Relaxed structures from a DFT study of these cases:
- W in place of one Ni atom 0.2 Å below the Al/Ni-terminated NiAl(110) surface
- W in place of one Ni atom 2.1 Å below the Al/Ni-terminated NiAl(110) surface
- W in place of one Ni atom 4.2 Å below the Al/Ni-terminated NiAl(110) surface

They can include metastable forms, forms that only their symmetry keeps from distorting, and reference structures, such as a clean host or a free molecule. Many lattices were held, and may come from another functional. Learned potentials proposed many of the starting structures, and made any amorphous part.

A slab (36 Al, 35 Ni and 1 W atoms), relaxed in rev-vdW-DF2 with the first 24 atoms held:
72
Lattice="8.6358 0 0 -2.8786 8.1419 0 0 0 23.7" pbc="T T F"
Ni 0 0 5.5
Al 6.237 0.678 5.5
Ni 3.838 1.357 5.5
Al 1.439 2.035 5.5
Ni -0.96 2.714 5.5
Al 5.277 3.392 5.5
Ni 2.879 4.071 5.5
Al 0.48 4.75 5.5
Ni -1.919 5.428 5.5
Al 4.318 6.106 5.5
Ni 1.919 6.785 5.5
Al -0.48 7.463 5.5
Al 4.318 0 7.535
Ni 1.919 0.678 7.535
Al -0.48 1.357 7.535
Ni 5.757 2.035 7.535
Al 3.358 2.714 7.535
Ni 0.959 3.392 7.535
Al -1.439 4.071 7.535
Ni 4.798 4.75 7.535
Al 2.399 5.428 7.535
Ni 0 6.106 7.535
Al -2.399 6.785 7.535
Ni 3.838 7.463 7.535
Al 6.237 0.673 9.567
Ni 3.839 1.36 9.564
Al 1.439 2.035 9.573
Ni 7.675 2.711 9.564
Al 5.277 3.398 9.567
Ni 2.879 4.073 9.567
Al 0.482 4.741 9.563
Ni -1.919 5.432 9.559
Al 4.318 6.106 9.571
Ni 1.919 6.78 9.559
Al -0.482 7.471 9.563
Ni 5.756 8.139 9.567
Ni 1.92 0.679 11.625
Al -0.48 1.355 11.6
Ni 5.756 2.035 11.583
Al 3.357 2.716 11.6
Ni 0.957 3.391 11.625
Al -1.437 4.076 11.6
Ni 4.811 4.759 11.615
Al 2.397 5.429 11.607
Ni -0.001 6.106 11.567
Al -2.398 6.784 11.607
Ni 3.823 7.454 11.615
Al 1.436 8.137 11.6
Ni 8.628 0.005 13.618
Al 6.229 0.679 13.614
Ni 3.84 1.366 13.614
Ni 7.673 2.704 13.614
Al 5.284 3.392 13.613
Ni 2.885 4.066 13.618
Al 0.482 4.745 13.623
Al 4.317 6.107 13.648
Al -0.484 7.467 13.623
Al 1.438 2.035 13.674
Ni 6.714 5.426 13.652
Ni 1.919 6.787 13.652
Ni 5.757 2.036 15.533
Ni 1.916 0.655 15.614
Ni 0.962 3.416 15.614
Ni 4.803 4.707 15.556
Ni 3.831 7.505 15.557
Al -0.474 1.365 15.753
Al 3.351 2.706 15.753
Al 7.151 3.986 15.85
Al 2.502 5.412 15.842
W -0.001 6.107 15.783
Al 6.132 6.8 15.843
Al 4.363 0.085 15.85

A slab (36 Al, 35 Ni and 1 W atoms), relaxed in rev-vdW-DF2 with the first 24 atoms held:
72
Lattice="8.6358 0 0 -2.8786 8.1419 0 0 0 23.7" pbc="T T F"
Ni 0 0 5.5
Al 6.237 0.678 5.5
Ni 3.838 1.357 5.5
Al 1.439 2.035 5.5
Ni -0.96 2.714 5.5
Al 5.277 3.392 5.5
Ni 2.879 4.071 5.5
Al 0.48 4.75 5.5
Ni -1.919 5.428 5.5
Al 4.318 6.106 5.5
Ni 1.919 6.785 5.5
Al -0.48 7.463 5.5
Al 4.318 0 7.535
Ni 1.919 0.678 7.535
Al -0.48 1.357 7.535
Ni 5.757 2.035 7.535
Al 3.358 2.714 7.535
Ni 0.959 3.392 7.535
Al -1.439 4.071 7.535
Ni 4.798 4.75 7.535
Al 2.399 5.428 7.535
Ni 0 6.106 7.535
Al -2.399 6.785 7.535
Ni 3.838 7.463 7.535
Ni 2.879 4.071 9.549
Ni 0 0 9.567
Al 6.239 0.684 9.552
Ni 3.835 1.361 9.573
Al 1.44 2.038 9.57
Ni -0.94 2.718 9.583
Al 5.28 3.392 9.569
Al 0.477 4.75 9.569
Ni 6.698 5.424 9.583
Al 4.318 6.104 9.57
Ni 1.922 6.781 9.573
Al -0.481 7.458 9.552
Al 4.318 0.001 11.605
Ni 1.913 0.647 11.582
Al -0.473 1.358 11.607
Ni 5.773 2.02 11.584
Al 3.362 2.695 11.602
Ni 0.954 3.397 11.626
Al -1.439 4.071 11.609
Ni 4.805 4.746 11.626
Al 2.397 5.447 11.602
Ni -0.014 6.122 11.585
Al 6.232 6.785 11.606
Ni 3.845 7.496 11.581
Al 1.407 1.959 13.645
Ni 7.68 2.697 13.649
Ni -1.92 5.446 13.649
Al 4.352 6.184 13.645
Ni 0.001 0.001 13.658
Al 6.244 0.68 13.65
Ni 3.853 1.319 13.652
Al 5.36 3.363 13.657
Al 0.4 4.78 13.658
Ni 1.906 6.824 13.652
Al -0.485 7.463 13.65
W 2.88 4.072 13.788
Ni 1.915 0.652 15.611
Ni 5.794 2.021 15.612
Ni 0.973 3.392 15.61
Ni 4.787 4.751 15.61
Ni -0.034 6.123 15.612
Ni 3.845 7.492 15.611
Al 4.32 0.001 15.823
Al -0.456 1.363 15.826
Al -1.437 4.072 15.831
Al 6.216 6.781 15.825
Al 3.405 2.61 15.943
Al 2.354 5.534 15.942

A slab (36 Al, 35 Ni and 1 W atoms), relaxed in rev-vdW-DF2 with the first 24 atoms held:
72
Lattice="8.6358 0 0 -2.8786 8.1419 0 0 0 23.7" pbc="T T F"
Ni 0 0 5.5
Al 6.237 0.678 5.5
Ni 3.838 1.357 5.5
Al 1.439 2.035 5.5
Ni -0.96 2.714 5.5
Al 5.277 3.392 5.5
Ni 2.879 4.071 5.5
Al 0.48 4.75 5.5
Ni -1.919 5.428 5.5
Al 4.318 6.106 5.5
Ni 1.919 6.785 5.5
Al -0.48 7.463 5.5
Al 4.318 0 7.535
Ni 1.919 0.678 7.535
Al -0.48 1.357 7.535
Ni 5.757 2.035 7.535
Al 3.358 2.714 7.535
Ni 0.959 3.392 7.535
Al -1.439 4.071 7.535
Ni 4.798 4.75 7.535
Al 2.399 5.428 7.535
Ni 0 6.106 7.535
Al -2.399 6.785 7.535
Ni 3.838 7.463 7.535
Al 5.294 3.348 9.544
Al 4.301 6.151 9.544
Ni 0.009 0.025 9.553
Al 6.237 0.678 9.581
Ni 3.829 1.332 9.553
Al 1.446 2.036 9.576
Ni -0.934 2.703 9.553
Ni 2.876 4.069 9.573
Al 0.48 4.749 9.573
Ni -1.917 5.43 9.573
Ni 1.894 6.796 9.553
Al -0.487 7.463 9.576
Al 4.314 0.002 11.622
Ni 1.919 0.679 11.642
Al -0.475 1.354 11.622
Al 3.329 2.651 11.634
Ni 0.939 3.374 11.624
Al -1.374 4.049 11.628
Al 2.333 5.449 11.628
Ni 0.021 6.125 11.624
Al -2.369 6.847 11.634
Ni 5.776 1.995 11.656
W 4.798 4.749 11.662
Ni 3.819 7.504 11.656
Ni 0.001 0.036 13.691
Al 6.237 0.678 13.712
Ni 3.837 1.321 13.691
Al 1.45 2.041 13.681
Ni -0.941 2.694 13.681
Ni 2.874 4.076 13.695
Al 0.48 4.749 13.675
Ni -1.915 5.423 13.695
Ni 1.9 6.805 13.681
Al -0.491 7.458 13.681
Al 5.288 3.352 13.776
Al 4.307 6.147 13.776
Ni 1.919 0.679 15.614
Ni 0.976 3.402 15.601
Ni -0.016 6.097 15.601
Ni 5.763 2.012 15.66
Ni 4.798 4.749 15.693
Ni 3.833 7.487 15.66
Al 3.356 2.704 15.833
Al -1.425 4.059 15.832
Al 2.385 5.439 15.833
Al -2.396 6.795 15.832
Al -0.467 1.368 15.851
Al 1.427 8.131 15.851
